Relaxed point defects in Al8Sb2Te9 (P21)

Each is one defect in a periodic cell, named by the atoms that it adds and removes. Nearby atoms may have rearranged, and its site needn't be the most stable one. Unless it was free, the lattice is the bulk crystal's, which may come from another functional.

One Te vacancy (Al32Sb8Te35, charge +2), relaxed in r2SCAN:
75
Lattice="0.6165 7.02 -11.3128 0.6165 -7.02 -11.3128 -15.2288 0 0.0431" pbc="T T T"
Te -1.415 -0.794 -20.812
Al -10.129 -0.087 -20.338
Te -12.653 -0.806 -19.847
Al -6.233 -0.061 -19.403
Sb -8.529 -0.779 -18.398
Al -2.03 -0.124 -18.446
Te -2.155 2.576 -18.252
Te -4.425 -0.98 -17.649
Al -13.045 -0.168 -17.309
Sb -13.146 2.525 -17.222
Al -0.294 -3.582 -16.577
Sb -0.268 -0.904 -16.621
Al -0.307 3.507 -16.577
Te -8.964 2.545 -16.279
Te -11.177 -0.86 -15.578
Sb -4.853 -4.294 -15.505
Al -11.347 -3.533 -15.471
Sb -4.845 2.745 -15.504
Al -11.339 3.485 -15.456
Al -4.894 0.121 -15.225
Al -7.161 -3.541 -14.558
Te -7.319 -0.852 -14.562
Al -7.147 3.477 -14.532
Al -0.713 0.014 -14.165
Te -0.721 2.704 -14.089
Te -0.718 -4.317 -14.049
Al -3.215 -3.489 -13.638
Al -3.231 3.494 -13.579
Te -3.154 -0.825 -13.438
Al -12.135 0.131 -13.271
Te -11.95 -4.319 -13.123
Te -11.952 2.7 -13.119
Te -14.31 -0.938 -12.392
Te -14.323 6.133 -12.357
Te -8.087 -4.352 -12.169
Al -7.912 0.018 -12.134
Te -8.038 2.692 -12.129
Te -10.298 -0.948 -11.541
Te -10.306 6.064 -11.527
Te -3.775 -4.482 -11.119
Te -3.693 2.563 -11.089
Al -6.204 -3.511 -10.542
Te -6.001 -0.838 -10.503
Al -6.094 3.507 -10.521
Te -5.974 6.191 -10.503
Te 0.297 2.506 -10.158
Te -1.993 -0.776 -9.467
Al -1.867 3.649 -9.343
Te -10.733 -4.368 -9.224
Al -2.69 -3.143 -9.157
Te -10.843 2.692 -9.19
Al -10.702 0.023 -9.074
Te -13.222 -0.849 -8.499
Al -13.282 3.51 -8.435
Te -6.627 -4.378 -8.076
Al -6.844 -0.02 -8.087
Te -6.674 2.662 -8.074
Al -12.676 -3.305 -7.92
Al -9.016 -3.379 -7.368
Al -9.105 3.616 -7.388
Sb -9.148 -0.755 -7.105
Al -2.638 0.052 -7.083
Te -2.795 2.706 -6.998
Te -5.006 -0.949 -6.362
Al -13.685 -0.038 -5.954
Sb -13.712 2.629 -5.965
Sb -0.888 -0.86 -5.31
Te -9.596 2.535 -4.966
Te -11.82 -0.858 -4.264
Al -5.506 0.101 -3.907
Te -7.942 -0.858 -3.254
Al -1.34 0.019 -2.833
Te -3.774 -0.84 -2.13
Al -12.761 0.137 -1.945
Al -8.527 -0.014 -0.809

One Te vacancy (Al32Sb8Te35, charge -2), loosely relaxed in r2SCAN:
75
Lattice="0.6165 7.02 -11.3128 0.6165 -7.02 -11.3128 -15.2288 0 0.0431" pbc="T T T"
Te -1.485 -0.688 -20.637
Al -10.098 -0.027 -20.305
Te -12.588 -0.83 -19.787
Al -6.112 -0.025 -19.319
Sb -8.449 -0.777 -18.408
Al -1.808 0.347 -18.234
Al -0.928 2.821 -17.679
Te -4.248 -0.857 -17.613
Al -13.067 -0.1 -17.269
Sb -13.355 2.549 -17.344
Sb -0.21 -1.029 -16.587
Al -0.292 -3.644 -16.541
Te -9.126 2.579 -16.276
Al -11.374 -3.542 -15.494
Te -11.184 -0.871 -15.549
Sb -4.949 2.727 -15.487
Al -11.612 3.489 -15.543
Sb -4.81 -4.288 -15.393
Al -4.875 0.101 -15.202
Te -0.946 2.645 -14.69
Al -7.142 -3.555 -14.503
Te -7.312 -0.86 -14.508
Al -7.265 3.464 -14.55
Al -0.727 0.038 -14.225
Te -0.746 -4.406 -14.057
Al -3.232 3.484 -13.649
Al -3.213 -3.555 -13.425
Te -3.141 -0.852 -13.421
Al -12.159 0.141 -13.255
Te -11.867 -4.331 -13.124
Te -11.864 2.697 -13.136
Te -14.326 6.109 -12.398
Te -14.365 -0.783 -12.34
Te -7.984 -4.332 -12.075
Al -7.917 0.002 -12.07
Te -8.012 2.693 -12.08
Te -10.317 -0.93 -11.487
Te -10.294 6.086 -11.498
Te -3.611 2.642 -11.092
Te -3.589 -4.35 -10.883
Al -6.012 -3.516 -10.48
Te -5.966 -0.81 -10.479
Al -6.023 3.526 -10.519
Te -5.928 6.217 -10.465
Te 0.261 -4.297 -10.167
Te 0.292 2.674 -10.188
Te -2.123 -0.669 -9.483
Al -1.844 3.785 -9.251
Te -10.792 -4.367 -9.161
Te -10.835 2.66 -9.123
Al -10.748 -0.025 -8.978
Al -1.676 -3.133 -8.805
Te -13.209 -0.863 -8.465
Al -13.242 -3.573 -8.402
Al -13.283 3.512 -8.393
Te -6.633 2.665 -8.065
Te -6.625 -4.346 -8.025
Al -6.778 -0.039 -8.043
Al -9.081 -3.411 -7.361
Al -9.063 3.62 -7.376
Sb -9.093 -0.781 -7.095
Al -2.513 0.077 -7.079
Te -2.789 2.724 -6.963
Te -4.946 -0.935 -6.325
Al -13.793 -0.132 -5.965
Sb -13.731 2.552 -5.955
Sb -0.921 -1.152 -5.377
Te -9.573 2.552 -4.947
Te -11.866 -0.882 -4.275
Al -5.48 0.09 -3.888
Te -7.937 -0.85 -3.198
Al -1.307 -0.082 -2.984
Te -3.749 -0.861 -2.116
Al -12.774 0.123 -1.957
Al -8.506 0 -0.749

One Te vacancy (Al32Sb8Te35, charge +1, atomic moments summing to 0.4 μB), relaxed in r2SCAN:
75
Lattice="0.6165 7.02 -11.3128 0.6165 -7.02 -11.3128 -15.2288 0 0.0431" pbc="T T T"
Te -1.442 -0.785 -20.818
Al -10.126 -0.06 -20.355
Te -12.644 -0.808 -19.841
Al -6.227 -0.032 -19.405
Sb -8.523 -0.774 -18.418
Al -2.032 -0.107 -18.445
Te -2.165 2.587 -18.241
Te -4.423 -0.98 -17.652
Al -13.037 -0.12 -17.315
Sb -13.125 2.544 -17.298
Al -0.289 -3.572 -16.588
Sb -0.256 -0.895 -16.64
Al -0.258 3.492 -16.603
Te -8.991 2.525 -16.251
Te -11.194 -0.86 -15.567
Sb -4.861 -4.302 -15.51
Al -11.355 -3.53 -15.474
Sb -4.862 2.745 -15.503
Al -11.414 3.423 -15.448
Al -4.905 0.12 -15.232
Al -7.167 -3.55 -14.557
Te -7.326 -0.859 -14.559
Al -7.174 3.464 -14.538
Al -0.71 0.016 -14.186
Te -0.73 -4.324 -14.065
Te -0.722 2.704 -14.107
Al -3.221 -3.489 -13.646
Al -3.23 3.489 -13.589
Te -3.154 -0.824 -13.456
Al -12.136 0.125 -13.246
Te -11.951 -4.337 -13.133
Te -11.913 2.683 -13.061
Te -14.326 -0.949 -12.406
Te -14.34 6.14 -12.365
Te -8.09 -4.354 -12.171
Al -7.933 0.009 -12.128
Te -8.038 2.687 -12.122
Te -10.309 -0.956 -11.51
Te -10.315 6.044 -11.545
Te -3.778 -4.473 -11.126
Te -3.69 2.568 -11.092
Al -6.216 -3.524 -10.524
Te -6.009 -0.846 -10.512
Al -6.095 3.506 -10.522
Te -5.992 6.191 -10.51
Te 0.297 2.522 -10.157
Te -2 -0.776 -9.469
Te -10.735 -4.412 -9.296
Al -1.865 3.658 -9.346
Al -2.691 -3.146 -9.154
Te -10.836 2.705 -9.181
Al -10.761 0.037 -9.04
Te -13.239 -0.886 -8.521
Al -13.275 3.523 -8.43
Te -6.648 -4.362 -8.061
Al -6.873 -0.03 -8.099
Te -6.678 2.659 -8.078
Al -12.103 -3.039 -7.485
Al -9.143 -3.424 -7.382
Al -9.102 3.624 -7.382
Sb -9.166 -0.791 -7.111
Al -2.645 0.048 -7.084
Te -2.793 2.707 -7.002
Te -5.017 -0.951 -6.371
Al -13.677 -0.039 -6.012
Sb -13.713 2.628 -5.968
Sb -0.879 -0.866 -5.334
Te -9.601 2.529 -4.967
Te -11.853 -0.906 -4.279
Al -5.518 0.091 -3.917
Te -7.952 -0.864 -3.261
Al -1.341 0.009 -2.862
Te -3.776 -0.843 -2.143
Al -12.767 0.117 -1.97
Al -8.547 -0.02 -0.819

One Te vacancy (Al32Sb8Te35, charge -1, atomic moments summing to 0.4 μB), relaxed in r2SCAN:
75
Lattice="0.6165 7.02 -11.3128 0.6165 -7.02 -11.3128 -15.2288 0 0.0431" pbc="T T T"
Te -1.458 -0.658 -20.657
Al -10.094 -0.03 -20.311
Te -12.581 -0.847 -19.786
Al -6.128 -0.016 -19.336
Sb -8.453 -0.771 -18.402
Al -1.808 0.366 -18.272
Te -4.223 -0.803 -17.631
Al -0.81 2.961 -17.465
Al -13.031 -0.096 -17.276
Sb -13.281 2.559 -17.319
Al -0.307 -3.616 -16.577
Sb -0.202 -0.969 -16.596
Te -9.1 2.576 -16.267
Al -11.378 -3.554 -15.487
Te -11.172 -0.88 -15.55
Sb -4.921 2.735 -15.494
Al -11.557 3.49 -15.501
Sb -4.812 -4.275 -15.392
Al -4.869 0.11 -15.193
Te -0.895 2.656 -14.603
Al -7.239 3.476 -14.55
Al -7.147 -3.543 -14.503
Te -7.308 -0.851 -14.519
Al -0.713 0.028 -14.201
Te -0.733 -4.432 -14.092
Al -3.236 3.491 -13.636
Al -3.189 -3.556 -13.447
Te -3.129 -0.854 -13.418
Al -12.148 0.132 -13.254
Te -11.872 -4.329 -13.113
Te -11.892 2.693 -13.108
Te -14.347 -0.838 -12.35
Te -14.335 6.102 -12.415
Te -7.983 -4.325 -12.076
Al -7.912 0.009 -12.08
Te -8.005 2.698 -12.091
Te -10.307 -0.935 -11.495
Te -10.297 6.081 -11.502
Te -3.615 2.646 -11.082
Te -3.604 -4.391 -10.894
Al -6.028 -3.501 -10.471
Te -5.967 -0.803 -10.478
Al -6.035 3.53 -10.513
Te -5.938 6.22 -10.474
Te 0.281 2.665 -10.189
Te 0.252 -4.386 -10.11
Te -2.135 -0.758 -9.455
Al -1.846 3.792 -9.26
Te -10.795 -4.365 -9.163
Te -10.832 2.661 -9.131
Al -10.746 -0.023 -8.992
Al -1.772 -3.268 -8.92
Te -13.222 -0.859 -8.495
Al -13.228 -3.555 -8.394
Al -13.278 3.493 -8.397
Al -6.809 -0.027 -8.051
Te -6.642 2.673 -8.061
Te -6.635 -4.337 -8.023
Al -9.091 -3.4 -7.359
Al -9.072 3.625 -7.371
Sb -9.116 -0.771 -7.086
Al -2.579 0.073 -7.091
Te -2.809 2.726 -6.984
Te -4.983 -0.932 -6.324
Al -13.786 -0.153 -5.992
Sb -13.741 2.538 -5.956
Sb -0.952 -1.158 -5.425
Te -9.576 2.551 -4.942
Te -11.879 -0.876 -4.278
Al -5.499 0.106 -3.89
Te -7.947 -0.84 -3.207
Al -1.333 -0.123 -2.987
Te -3.767 -0.855 -2.116
Al -12.774 0.127 -1.953
Al -8.514 0.007 -0.758

One Sb vacancy (Al32Sb7Te36, charge +3), relaxed in r2SCAN:
75
Lattice="0.6165 7.02 -11.3128 0.6165 -7.02 -11.3128 -15.2288 0 0.0431" pbc="T T T"
Te -1.435 -0.806 -20.796
Al -10.141 -0.078 -20.345
Te -12.672 -0.857 -19.838
Al -6.223 -0.008 -19.381
Sb -8.53 -0.738 -18.401
Al -2.031 -0.094 -18.44
Te -2.238 2.591 -18.425
Te -4.416 -0.972 -17.64
Al -13.045 -1.148 -17.276
Sb -0.324 -0.939 -16.579
Al -0.379 -3.633 -16.53
Al -1.09 3.655 -16.403
Te -8.91 2.526 -16.275
Te -11.093 -0.893 -15.596
Sb -4.814 -4.275 -15.504
Sb -4.769 2.745 -15.466
Al -11.285 -3.588 -15.449
Al -4.853 0.11 -15.211
Al -10.882 3.739 -15.133
Al -7.11 -3.537 -14.521
Te -7.29 -0.841 -14.542
Al -7.065 3.506 -14.51
Al -0.74 -0.032 -14.123
Te -0.713 -4.321 -13.994
Te -0.788 2.677 -14.027
Al -3.234 -3.535 -13.556
Te -3.158 -0.848 -13.396
Te -12.261 2.687 -13.366
Al -3.297 3.498 -13.439
Al -12.09 0.088 -13.299
Te -11.96 -4.275 -13.101
Te -14.275 -0.89 -12.369
Te -14.282 6.066 -12.382
Te -8.013 -4.308 -12.117
Al -7.838 0.024 -12.107
Te -8.008 2.701 -12.139
Te -10.263 -0.882 -11.538
Te -10.29 6.076 -11.535
Te -3.696 -4.443 -11.065
Te -3.744 2.546 -10.994
Al -6.091 -3.483 -10.485
Te -5.946 -0.807 -10.459
Al -6.123 3.559 -10.464
Te -5.959 6.229 -10.472
Te 0.256 2.553 -10.218
Te 0.267 -4.637 -9.959
Te -1.968 -0.764 -9.467
Al -1.9 -3.311 -9.356
Al -1.888 3.65 -9.312
Te -10.833 2.732 -9.195
Te -10.798 -4.375 -9.148
Al -13.121 -3.223 -9.05
Al -10.707 0.068 -9.057
Te -13.254 -0.672 -8.56
Al -13.298 3.461 -8.488
Al -6.854 -0.007 -8.069
Te -6.678 -4.334 -8.037
Te -6.692 2.684 -8.039
Al -9.08 -3.327 -7.403
Al -9.108 3.655 -7.371
Sb -9.169 -0.726 -7.094
Al -2.666 0.027 -7.137
Te -2.822 2.681 -6.992
Te -5.024 -0.947 -6.348
Al -13.706 -0.142 -5.979
Sb -13.75 2.621 -5.951
Sb -0.949 -0.842 -5.278
Te -9.542 2.536 -4.956
Te -11.763 -0.715 -4.265
Al -5.48 0.125 -3.903
Te -7.914 -0.84 -3.22
Al -1.349 0.028 -2.771
Te -3.784 -0.837 -2.082
Al -12.75 0.184 -1.894
Al -8.503 0.035 -0.777

One Sb vacancy (Al32Sb7Te36, charge -3), loosely relaxed in r2SCAN:
75
Lattice="0.6165 7.02 -11.3128 0.6165 -7.02 -11.3128 -15.2288 0 0.0431" pbc="T T T"
Te -1.448 -0.794 -20.697
Al -10.139 -0.013 -20.352
Te -12.634 -0.822 -19.79
Al -6.199 -0.04 -19.324
Sb -8.543 -0.76 -18.407
Al -2.084 -0.025 -18.353
Te -2.274 2.662 -18.269
Te -4.456 -0.802 -17.479
Al -13.095 -0.067 -17.279
Sb -13.183 2.607 -17.256
Al -0.308 -3.58 -16.553
Sb -0.285 -0.904 -16.591
Al -0.38 3.42 -16.573
Te -8.989 2.581 -16.311
Te -11.193 -0.839 -15.591
Al -11.31 3.459 -15.56
Sb -4.838 -4.286 -15.451
Al -11.339 -3.516 -15.493
Al -5.977 3.126 -15.057
Al -4.97 0.646 -15.022
Al -7.136 -3.545 -14.48
Te -7.293 -0.91 -14.503
Te -0.729 -4.348 -14.054
Al -0.764 0 -14.132
Te -0.979 2.658 -14.136
Al -3.691 3.253 -13.736
Al -3.221 -3.494 -13.553
Te -3.157 -0.865 -13.418
Al -12.108 0.188 -13.275
Te -11.962 2.745 -13.188
Te -11.906 -4.315 -13.141
Te -7.489 2.643 -12.569
Te -14.275 -0.878 -12.395
Te -14.288 6.116 -12.384
Te -8.025 -4.324 -12.072
Al -7.822 0.062 -12.136
Te -10.254 -0.835 -11.523
Te -10.267 6.079 -11.518
Te -3.728 -4.457 -11.055
Te -3.629 2.577 -10.984
Al -6.039 3.48 -10.552
Al -6.114 -3.494 -10.454
Te -5.966 -0.826 -10.435
Te -6 6.179 -10.433
Te 0.223 -4.408 -10.161
Te 0.311 2.616 -10.16
Te -2.102 -0.802 -9.396
Al -1.961 -3.369 -9.275
Al -1.879 3.654 -9.273
Te -10.926 -4.352 -9.227
Te -10.84 2.684 -9.156
Al -10.762 -0.005 -9.023
Te -13.262 -0.829 -8.481
Al -13.334 -3.526 -8.397
Al -13.273 3.516 -8.396
Te -6.714 2.641 -8.109
Te -6.756 -4.353 -8.032
Al -6.853 -0.059 -8.029
Al -9.231 -3.443 -7.364
Al -9.103 3.637 -7.371
Sb -9.178 -0.802 -7.114
Al -2.681 -0.019 -7.036
Te -2.793 2.669 -6.945
Te -5.063 -0.943 -6.24
Al -13.699 -0.087 -5.962
Sb -13.729 2.6 -5.944
Sb -0.898 -0.914 -5.279
Te -9.575 2.546 -4.944
Te -11.819 -0.855 -4.272
Al -5.549 0.13 -3.75
Te -7.882 -0.929 -3.175
Al -1.38 -0.017 -2.816
Te -3.748 -0.925 -2.128
Al -12.721 0.128 -1.947
Al -8.47 0.006 -0.847

One Sb vacancy (Al32Sb7Te36, charge +1), relaxed in r2SCAN:
75
Lattice="0.6165 7.02 -11.3128 0.6165 -7.02 -11.3128 -15.2288 0 0.0431" pbc="T T T"
Te -1.382 -0.775 -20.875
Al -10.141 -0.012 -20.306
Te -12.635 -0.813 -19.799
Al -6.287 0.001 -19.425
Al -1.859 0.045 -18.515
Sb -8.539 -0.759 -18.366
Te -4.292 -0.912 -17.907
Al -13.027 -0.062 -17.282
Sb -13.006 2.617 -17.169
Al -0.321 -3.583 -16.63
Sb -0.244 -0.9 -16.65
Al -0.255 3.448 -16.544
Te -8.587 2.64 -16.105
Te -11.189 -0.847 -15.545
Al -11.41 -3.516 -15.441
Al -4.829 -1.458 -15.429
Al -11.149 3.483 -15.414
Sb -4.959 -4.176 -15.159
Te -7.332 -0.876 -14.599
Al -7.393 -3.536 -14.398
Al -6.571 3.616 -14.386
Al -0.783 0.05 -14.23
Te -1.269 2.701 -14.197
Te -0.726 -4.346 -14.103
Al -3.847 3.599 -13.737
Te -3.202 -0.883 -13.449
Al -3.138 -3.553 -13.344
Al -12.163 0.183 -13.267
Te -11.906 -4.316 -13.076
Te -12.034 2.748 -13.139
Te -14.38 -0.836 -12.426
Te -14.322 6.079 -12.41
Te -7.933 2.733 -12.196
Al -7.866 0.04 -12.122
Te -8.106 -4.306 -11.963
Te -10.282 -0.88 -11.54
Te -10.306 6.078 -11.495
Te -3.788 2.658 -11.16
Te -3.671 -4.488 -10.938
Al -6.073 -3.478 -10.456
Te -5.943 -0.796 -10.499
Te -6.001 6.219 -10.494
Al -6.143 3.534 -10.421
Te 0.35 -4.402 -10.157
Te 0.3 2.586 -10.203
Te -2.068 -0.771 -9.508
Al -1.876 3.676 -9.384
Al -1.811 -3.326 -9.277
Te -10.845 2.681 -9.155
Te -10.816 -4.343 -9.035
Al -10.752 -0.006 -9.026
Te -13.241 -0.82 -8.494
Al -13.296 3.516 -8.417
Al -13.265 -3.502 -8.341
Al -6.863 -0.024 -8.093
Te -6.625 -4.344 -8.008
Te -6.702 2.661 -7.988
Al -9.137 3.632 -7.353
Al -9.037 -3.389 -7.294
Sb -9.144 -0.758 -7.099
Al -2.578 0.006 -7.14
Te -2.725 -4.333 -6.974
Te -2.817 2.668 -7.034
Te -5.004 -0.935 -6.362
Al -13.639 -0.082 -5.976
Sb -13.732 2.599 -5.952
Sb -0.853 -0.9 -5.333
Te -9.65 2.52 -4.932
Te -11.771 -0.849 -4.245
Al -5.502 0.172 -4.021
Te -7.892 -0.767 -3.246
Al -1.329 -0.02 -2.882
Te -3.846 -0.77 -2.211
Al -12.754 0.133 -1.941
Al -8.544 0.039 -0.779

One Sb vacancy (Al32Sb7Te36, charge -1), loosely relaxed in r2SCAN:
75
Lattice="0.6165 7.02 -11.3128 0.6165 -7.02 -11.3128 -15.2288 0 0.0431" pbc="T T T"
Te -1.496 -0.765 -20.734
Al -10.143 -0.032 -20.34
Te -12.646 -0.816 -19.797
Al -6.262 -0.053 -19.379
Sb -8.561 -0.798 -18.394
Al -2.055 0.039 -18.384
Te -4.478 -0.798 -17.555
Al -13.092 -0.045 -17.288
Sb -13.03 2.632 -17.201
Al -0.307 -3.544 -16.596
Sb -0.301 -0.86 -16.614
Al -0.268 3.483 -16.576
Te -8.664 2.549 -16.219
Te -11.247 -0.849 -15.566
Sb -4.884 -4.246 -15.527
Al -11.363 -3.527 -15.474
Al -11.106 3.438 -15.489
Al -5.238 0.383 -15.211
Al -7.191 -3.624 -14.518
Te -7.475 -0.988 -14.49
Al -5.987 2.874 -14.458
Al -0.863 0.084 -14.185
Te -1.082 2.755 -14.168
Te -0.775 -4.245 -14.084
Al -3.293 -3.417 -13.617
Al -3.608 3.684 -13.605
Te -3.326 -0.723 -13.523
Al -12.197 0.168 -13.269
Te -11.954 2.725 -13.179
Te -11.93 -4.324 -13.123
Te -14.421 -0.808 -12.404
Te -14.302 6.134 -12.402
Te -7.714 2.576 -12.349
Te -8.004 -4.448 -12.11
Al -7.945 -0.071 -12.069
Te -10.372 -0.929 -11.494
Te -10.274 6.043 -11.517
Te -3.671 -4.398 -11.115
Te -3.653 2.623 -11.067
Al -6.087 -3.545 -10.513
Te -6 -0.87 -10.459
Al -6.066 3.451 -10.471
Te -5.985 6.136 -10.441
Te 0.303 -4.39 -10.161
Te 0.321 2.64 -10.192
Te -2.11 -0.754 -9.46
Al -1.881 -3.318 -9.323
Al -1.854 3.69 -9.309
Te -10.832 2.656 -9.174
Te -10.841 -4.367 -9.141
Al -10.771 -0.03 -8.999
Te -13.264 -0.827 -8.465
Al -13.272 -3.518 -8.372
Al -13.262 3.518 -8.408
Te -6.664 -4.388 -8.075
Al -6.845 -0.094 -8.027
Te -6.699 2.608 -8.049
Al -9.118 3.597 -7.37
Al -9.093 -3.454 -7.336
Sb -9.16 -0.819 -7.092
Al -2.634 0.004 -7.084
Te -2.772 -4.304 -6.981
Te -2.791 2.686 -6.998
Te -5.01 -0.965 -6.266
Sb -13.726 2.609 -5.951
Al -13.648 -0.078 -5.947
Sb -0.867 -0.86 -5.295
Te -9.623 2.49 -4.958
Te -11.759 -0.867 -4.253
Al -5.554 0.167 -3.851
Te -7.764 -1.132 -3.198
Al -1.324 0.073 -2.845
Te -3.756 -0.707 -2.096
Al -12.71 0.118 -1.947
Al -8.456 -0.123 -0.867

One Sb vacancy (Al32Sb7Te36, charge +2, atomic moments summing to 0.4 μB), relaxed in r2SCAN:
75
Lattice="0.6165 7.02 -11.3128 0.6165 -7.02 -11.3128 -15.2288 0 0.0431" pbc="T T T"
Te -1.415 -0.838 -20.817
Al -10.141 -0.07 -20.348
Te -12.65 -0.839 -19.837
Al -6.209 0 -19.372
Al -1.981 -0.08 -18.467
Sb -8.519 -0.732 -18.409
Te -4.385 -0.974 -17.657
Al -13.025 -1.337 -17.275
Sb -0.293 -0.895 -16.582
Al -0.36 -3.582 -16.514
Te -8.891 2.539 -16.273
Al -2.032 3.743 -16.262
Te -11.082 -0.862 -15.587
Sb -4.799 -4.295 -15.523
Al -11.276 -3.546 -15.444
Sb -4.656 2.753 -15.341
Al -4.79 0.085 -15.238
Al -10.863 3.764 -15.091
Te -7.244 -0.828 -14.561
Al -7.04 3.558 -14.579
Al -7.086 -3.533 -14.533
Al -0.73 0.021 -14.13
Te -0.797 2.692 -14.122
Te -0.705 -4.345 -14.003
Al -3.213 -3.541 -13.583
Te -3.139 -0.856 -13.402
Te -12.284 2.699 -13.361
Al -12.094 0.105 -13.308
Al -3.188 3.486 -13.285
Te -11.939 -4.274 -13.104
Te -14.271 -0.892 -12.387
Te -14.287 6.088 -12.396
Te -7.938 2.717 -12.188
Te -7.994 -4.3 -12.121
Al -7.82 0.031 -12.123
Te -10.248 -0.856 -11.547
Te -10.282 6.086 -11.539
Te -3.678 -4.435 -11.099
Te -3.732 2.518 -10.902
Al -6.065 -3.488 -10.487
Te -5.941 -0.809 -10.457
Te -5.95 6.236 -10.472
Al -6.107 3.566 -10.444
Te 0.289 2.547 -10.22
Te 0.274 -4.626 -10.001
Te -1.984 -0.761 -9.469
Al -1.88 -3.309 -9.359
Al -1.839 3.633 -9.273
Te -10.807 -4.368 -9.166
Te -10.815 2.73 -9.2
Al -13.135 -3.21 -9.062
Al -10.716 0.064 -9.053
Te -13.253 -0.68 -8.538
Al -13.278 3.493 -8.495
Al -6.853 -0.025 -8.061
Te -6.69 -4.325 -8.033
Te -6.701 2.675 -8.034
Al -9.098 -3.328 -7.425
Al -9.108 3.657 -7.366
Te -2.917 -4.488 -7.244
Sb -9.175 -0.729 -7.092
Al -2.59 0.023 -7.1
Te -2.787 2.674 -6.97
Te -4.992 -0.948 -6.348
Sb -13.738 2.676 -5.952
Al -13.823 -0.186 -5.931
Sb -1.027 -1.067 -5.273
Te -9.537 2.549 -4.949
Te -11.776 -0.716 -4.27
Al -5.444 0.104 -3.893
Te -7.906 -0.81 -3.238
Al -1.342 -0.004 -2.848
Te -3.773 -0.832 -2.032
Al -12.752 0.184 -1.91
Al -8.499 0.038 -0.778

One Sb vacancy (Al32Sb7Te36, charge -2, atomic moments summing to 0.3 μB), loosely relaxed in r2SCAN:
75
Lattice="0.6165 7.02 -11.3128 0.6165 -7.02 -11.3128 -15.2288 0 0.0431" pbc="T T T"
Te -1.466 -0.772 -20.721
Al -10.145 -0.014 -20.349
Te -12.645 -0.82 -19.795
Al -6.247 -0.046 -19.365
Sb -8.561 -0.778 -18.397
Al -2.068 0.009 -18.373
Te -2.24 2.687 -18.263
Te -4.463 -0.843 -17.553
Al -13.093 -0.05 -17.287
Sb -13.131 2.625 -17.242
Al -0.307 -3.558 -16.578
Sb -0.294 -0.878 -16.606
Al -0.334 3.46 -16.579
Te -8.912 2.546 -16.299
Te -11.231 -0.847 -15.574
Sb -4.857 -4.26 -15.493
Al -11.355 -3.524 -15.481
Al -11.233 3.441 -15.543
Al -5.096 0.387 -15.16
Al -5.764 2.869 -14.673
Al -7.166 -3.597 -14.496
Te -7.402 -0.959 -14.495
Al -0.808 0.043 -14.157
Te -0.747 -4.287 -14.071
Te -0.978 2.716 -14.133
Al -3.258 -3.458 -13.585
Al -3.53 3.57 -13.598
Te -3.235 -0.79 -13.465
Al -12.16 0.181 -13.27
Te -11.946 2.734 -13.179
Te -11.92 -4.325 -13.131
Te -7.589 2.616 -12.486
Te -14.353 -0.847 -12.391
Te -14.291 6.129 -12.387
Te -8.023 -4.369 -12.081
Al -7.885 0.009 -12.1
Te -10.315 -0.886 -11.519
Te -10.274 6.064 -11.517
Te -3.708 -4.428 -11.08
Te -3.641 2.61 -11.01
Al -6.111 -3.524 -10.466
Al -6.071 3.466 -10.51
Te -5.988 -0.854 -10.449
Te -6.005 6.16 -10.449
Te 0.246 -4.392 -10.16
Te 0.311 2.631 -10.172
Te -2.098 -0.779 -9.423
Al -1.937 -3.346 -9.287
Al -1.867 3.679 -9.283
Te -10.894 -4.35 -9.223
Te -10.832 2.671 -9.177
Al -10.762 -0.017 -9.021
Te -13.261 -0.824 -8.478
Al -13.304 -3.52 -8.395
Al -13.261 3.519 -8.406
Te -6.7 2.619 -8.07
Te -6.735 -4.373 -8.036
Al -6.856 -0.081 -8.029
Al -9.108 3.617 -7.379
Al -9.206 -3.452 -7.344
Sb -9.177 -0.81 -7.107
Al -2.664 -0.003 -7.06
Te -2.8 2.682 -6.966
Te -5.038 -0.944 -6.245
Al -13.67 -0.079 -5.958
Sb -13.727 2.608 -5.951
Sb -0.883 -0.879 -5.293
Te -9.603 2.521 -4.957
Te -11.792 -0.865 -4.272
Al -5.577 0.155 -3.796
Te -7.837 -1.015 -3.176
Al -1.332 0.038 -2.835
Te -3.743 -0.766 -2.098
Al -12.71 0.117 -1.954
Al -8.47 -0.039 -0.872
